Relaxed structures: P-62m CaAgP(0001) on Pnma SrZnO2(001)

2 cells of CaAgP(0001) on 4 of SrZnO2(001), with [11-20] along [1-10]; the film is strained by −4.5% and −4.8% in the plane and +3.7% along its normal. The learned potential PET-MAD placed the film on the substrate, for up to three pairs of terminations. DFT then relaxed up to 6 Å on each side of the interface, with the rest of the substrate held and the rest of the film rigid, and the same atoms of each slab alone.

The interface (36 Ag, 36 Ca, 64 O, 36 P, 32 Sr and 32 Zn atoms), relaxed in r2SCAN+rVV10:
236
Lattice="3.3329 5.7911 0 -9.9988 5.7911 0 0 0 64" pbc="T T F"
O -7.498 4.408 7.385
O -4.165 4.408 7.385
O -0.833 4.408 7.385
O 2.5 4.408 7.385
Zn -5.832 3.937 8.084
Zn -2.499 3.937 8.084
Zn 0.834 3.937 8.084
Zn -5.832 9.729 8.084
Sr -0.833 0.884 8.338
Sr -7.499 6.675 8.338
Sr -4.166 6.675 8.338
Sr -0.833 6.675 8.338
O -2.501 2.442 9.384
O 0.832 2.442 9.384
O -5.834 8.233 9.384
O -2.501 8.233 9.384
O -9.167 5.423 9.708
O -5.834 5.423 9.708
O -2.501 5.423 9.708
O 0.832 5.423 9.708
Sr -4.166 3.903 10.823
Sr -0.833 3.903 10.823
Sr -7.499 9.694 10.823
Sr -4.166 9.694 10.823
Zn -9.165 6.896 10.946
Zn -5.832 6.896 10.946
Zn -2.499 6.896 10.946
Zn 0.834 6.896 10.946
O -0.832 1.493 11.922
O -7.498 7.284 11.922
O -4.165 7.284 11.922
O -0.832 7.284 11.922
O -5.833 4.286 12.809
O -2.5 4.286 12.809
O 0.833 4.286 12.809
O -5.833 10.077 12.809
Sr -2.5 1.783 13.841
Sr 0.833 1.783 13.841
Zn -7.499 4.606 13.827
Zn -4.166 4.606 13.827
Zn -0.833 4.606 13.827
Zn 2.5 4.606 13.827
Sr -5.833 7.574 13.841
Sr -2.5 7.574 13.841
O -7.499 6.081 15.096
O -4.166 6.081 15.096
O -0.833 6.081 15.096
O 2.5 6.081 15.096
O -4.166 3.185 15.269
O -0.833 3.185 15.269
O -7.499 8.976 15.269
O -4.166 8.976 15.269
Zn -0.833 1.711 16.538
Sr -5.833 4.679 16.524
Sr -2.5 4.679 16.524
Sr 0.833 4.679 16.524
Zn -7.499 7.502 16.538
Zn -4.166 7.502 16.538
Zn -0.833 7.502 16.538
Sr -5.833 10.47 16.524
O -9.165 7.182 17.555
O -5.833 7.182 17.555
O -2.5 7.182 17.555
O 0.833 7.182 17.555
O -7.499 4.4 18.468
O -4.166 4.4 18.468
O -0.833 4.4 18.468
O 2.5 4.4 18.468
Sr -0.833 1.112 19.5
Zn -5.833 4.08 19.486
Zn -2.5 4.08 19.486
Zn 0.833 4.08 19.486
Sr -7.499 6.903 19.5
Sr -4.166 6.903 19.5
Sr -0.833 6.903 19.5
Zn -5.833 9.871 19.486
O -2.5 2.606 20.755
O 0.833 2.606 20.755
O -5.833 8.397 20.755
O -2.5 8.397 20.755
O -9.165 5.501 20.928
O -5.833 5.501 20.928
O -2.5 5.501 20.928
O 0.833 5.501 20.928
Sr -4.166 4.008 22.183
Sr -0.833 4.008 22.183
Zn -9.165 6.976 22.197
Zn -5.833 6.976 22.197
Zn -2.5 6.976 22.197
Zn 0.833 6.976 22.197
Sr -7.499 9.799 22.183
Sr -4.166 9.799 22.183
O -0.833 1.505 23.214
O -7.499 7.296 23.214
O -4.166 7.296 23.214
O -0.833 7.296 23.214
O -5.831 4.31 24.138
O -2.497 4.315 24.101
O 0.833 4.302 24.097
O -5.816 10.061 24.137
Sr 0.846 1.833 25.133
Sr -2.492 1.892 25.112
Zn -4.149 4.72 25.113
Zn -0.831 4.69 25.085
Zn 2.506 4.669 25.088
Zn -7.502 4.646 25.156
Sr -5.815 7.634 25.223
Sr -2.51 7.671 25.165
O -0.825 6.171 26.329
O 2.474 6.152 26.331
O -7.492 6.128 26.376
O -4.108 6.145 26.441
O -0.821 3.315 26.591
O -4.164 3.351 26.585
O -7.533 9.059 26.555
O -4.113 9.072 26.724
Sr 0.846 4.851 27.684
Zn -0.805 7.603 27.73
Zn -0.812 1.775 27.787
Sr -5.824 4.887 27.771
Zn -7.616 7.585 27.842
Sr -2.466 4.724 27.863
Sr -5.904 10.409 27.887
Zn -4.028 7.55 28.037
O -5.853 7.28 28.639
O -9.207 6.947 28.687
O -2.484 1.756 28.764
O -2.309 7.102 28.801
P 1.786 4.282 30.364
Ca -0.37 1.12 30.618
Ca -0.679 7.462 30.562
Ca -6.731 7.642 30.686
Ag -3.4 4.329 32.39
Ag -6.613 10.15 32.447
P -1.788 2.416 32.646
Ag 0.812 2.97 32.623
Ag 0.765 5.726 32.625
P -8.347 6.3 32.651
Ag -2.552 8.701 32.667
Ag -5.822 5.706 32.752
P -1.784 6.218 32.753
P -5.001 8.177 32.76
Ca -0.333 0.976 34.767
P -5.054 4.312 34.827
Ca -1.217 4.321 34.808
P 1.592 4.356 34.827
Ca -3.666 6.741 34.84
Ca -6.999 7.74 34.808
Ca -0.341 7.683 34.788
Ca -4.533 10.135 34.809
P -1.74 2.406 36.971
Ag 0.767 2.895 36.97
Ag -3.42 4.337 36.971
Ag -5.897 5.777 36.969
Ag 0.769 5.777 36.969
P -8.405 6.265 36.97
P -1.74 6.265 36.97
P -5.073 8.197 36.971
Ag -2.566 8.687 36.97
Ag -6.753 10.128 36.971
Ca -0.335 0.97 39.133
P -5.074 4.336 39.133
Ca -1.212 4.334 39.133
P 1.591 4.336 39.133
Ca -3.668 6.761 39.133
Ca -7.001 7.7 39.133
Ca -0.335 7.699 39.133
Ca -4.545 10.125 39.133
P -1.74 2.406 41.296
Ag 0.767 2.895 41.296
Ag -3.42 4.337 41.296
Ag -5.897 5.777 41.295
Ag 0.769 5.777 41.295
P -8.405 6.265 41.295
P -1.74 6.265 41.295
P -5.073 8.197 41.296
Ag -2.566 8.687 41.296
Ag -6.753 10.128 41.296
Ca -0.335 0.97 43.458
P -5.074 4.336 43.459
Ca -1.212 4.334 43.459
P 1.591 4.336 43.459
Ca -3.668 6.761 43.458
Ca -7.001 7.7 43.459
Ca -0.335 7.699 43.459
Ca -4.545 10.125 43.459
P -1.74 2.406 45.622
Ag 0.767 2.895 45.621
Ag -3.42 4.337 45.622
Ag -5.897 5.777 45.621
Ag 0.769 5.777 45.621
P -8.405 6.265 45.621
P -1.74 6.265 45.621
P -5.073 8.197 45.622
Ag -2.566 8.687 45.621
Ag -6.753 10.128 45.622
Ca -0.335 0.97 47.784
P -5.074 4.336 47.785
Ca -1.212 4.334 47.784
P 1.591 4.336 47.785
Ca -3.668 6.761 47.784
Ca -7.001 7.7 47.784
Ca -0.335 7.699 47.784
Ca -4.545 10.125 47.784
P -1.74 2.406 49.947
Ag 0.767 2.895 49.947
Ag -3.42 4.337 49.948
Ag -5.897 5.777 49.946
Ag 0.769 5.777 49.946
P -8.405 6.265 49.946
P -1.74 6.265 49.946
P -5.073 8.197 49.947
Ag -2.566 8.687 49.947
Ag -6.753 10.128 49.948
Ca -0.343 0.972 52.083
P -5.063 4.348 52.106
Ca -1.209 4.319 52.104
P 1.58 4.312 52.116
Ca -3.668 6.777 52.125
Ca -7.019 7.683 52.104
Ca -0.346 7.707 52.1
Ca -4.525 10.127 52.095
P -1.697 2.392 54.186
Ag 0.788 5.731 54.179
P -8.437 6.291 54.186
Ag -6.797 10.124 54.177
Ag 0.762 2.879 54.349
Ag -3.387 4.321 54.261
Ag -5.924 5.786 54.253
P -1.71 6.242 54.324
P -5.112 8.208 54.321
Ag -2.555 8.709 54.281
Ca -3.763 6.622 56.235
Ca -0.142 7.761 56.195
Ca -4.581 10.329 56.192
P -5.17 4.159 56.599

The strained slab of P-62m CaAgP(0001) alone (36 Ag, 36 Ca and 36 P atoms), relaxed in r2SCAN+rVV10:
108
Lattice="3.3329 5.7911 0 -9.9988 5.7911 0 0 0 40.32" pbc="T T F"
P 1.511 4.175 7.031
Ca -0.418 0.832 7.383
Ca -1.21 4.536 7.435
Ca -6.814 7.791 7.435
P -1.752 2.433 9.287
Ag 0.796 2.936 9.323
P -8.364 6.266 9.286
Ag 0.762 5.807 9.372
P -1.752 6.295 9.424
P -5.027 8.197 9.427
Ag -2.569 8.663 9.378
Ag -6.706 10.135 9.37
Ag -3.42 4.348 9.517
Ag -5.878 5.772 9.517
Ca -0.317 1.003 11.474
P -5.07 4.323 11.51
Ca -1.159 4.35 11.524
P 1.624 4.371 11.529
Ca -3.661 6.775 11.54
Ca -7.005 7.737 11.523
Ca -0.33 7.693 11.505
Ca -4.534 10.128 11.506
P -1.723 2.421 13.673
Ag 0.784 2.91 13.673
Ag -3.403 4.352 13.673
Ag -5.88 5.792 13.672
Ag 0.786 5.792 13.672
P -8.389 6.28 13.672
P -1.723 6.28 13.672
P -5.056 8.212 13.673
Ag -2.549 8.701 13.673
Ag -6.736 10.143 13.673
Ca -0.318 0.985 15.835
Ca -1.195 4.349 15.836
P -5.058 4.351 15.836
P 1.608 4.351 15.836
Ca -3.651 6.776 15.835
Ca -6.984 7.714 15.835
Ca -0.318 7.714 15.835
Ca -4.528 10.14 15.836
P -1.723 2.421 17.999
Ag 0.784 2.91 17.998
Ag -3.403 4.352 17.999
Ag -5.88 5.792 17.998
Ag 0.786 5.792 17.998
P -8.389 6.28 17.998
P -1.723 6.28 17.998
P -5.056 8.212 17.999
Ag -2.549 8.701 17.998
Ag -6.736 10.143 17.999
Ca -0.318 0.985 20.161
Ca -1.195 4.349 20.161
P -5.058 4.351 20.162
P 1.608 4.351 20.162
Ca -3.651 6.776 20.161
Ca -6.984 7.714 20.161
Ca -0.318 7.714 20.161
Ca -4.528 10.14 20.161
P -1.723 2.421 22.324
Ag 0.784 2.91 22.324
Ag -3.403 4.352 22.325
Ag -5.88 5.792 22.323
Ag 0.786 5.792 22.323
P -8.389 6.28 22.323
P -1.723 6.28 22.323
P -5.056 8.212 22.324
Ag -2.549 8.701 22.324
Ag -6.736 10.143 22.325
Ca -0.318 0.985 24.487
Ca -1.195 4.349 24.487
P -5.058 4.351 24.487
P 1.608 4.351 24.487
Ca -3.651 6.776 24.487
Ca -6.984 7.714 24.487
Ca -0.318 7.714 24.487
Ca -4.528 10.14 24.487
P -1.723 2.421 26.65
Ag 0.784 2.91 26.65
Ag -5.88 5.792 26.649
Ag 0.786 5.792 26.649
P -8.389 6.28 26.649
P -1.723 6.28 26.649
P -5.056 8.212 26.65
Ag -2.549 8.701 26.65
Ag -3.403 4.352 26.65
Ag -6.736 10.143 26.65
Ca -0.326 0.987 28.785
Ca -1.193 4.333 28.806
P 1.597 4.326 28.818
P -5.046 4.362 28.809
Ca -3.651 6.792 28.827
Ca -7.002 7.698 28.807
Ca -0.33 7.721 28.802
Ca -4.508 10.142 28.797
P -1.68 2.407 30.889
Ag 0.805 5.745 30.882
P -8.42 6.306 30.888
Ag -6.78 10.139 30.88
Ag -3.37 4.336 30.964
Ag -5.907 5.801 30.956
P -1.693 6.257 31.027
P -5.095 8.223 31.024
Ag -2.538 8.723 30.983
Ag 0.779 2.894 31.051
Ca -3.746 6.637 32.938
Ca -0.125 7.776 32.897
Ca -4.565 10.344 32.894
P -5.153 4.174 33.301
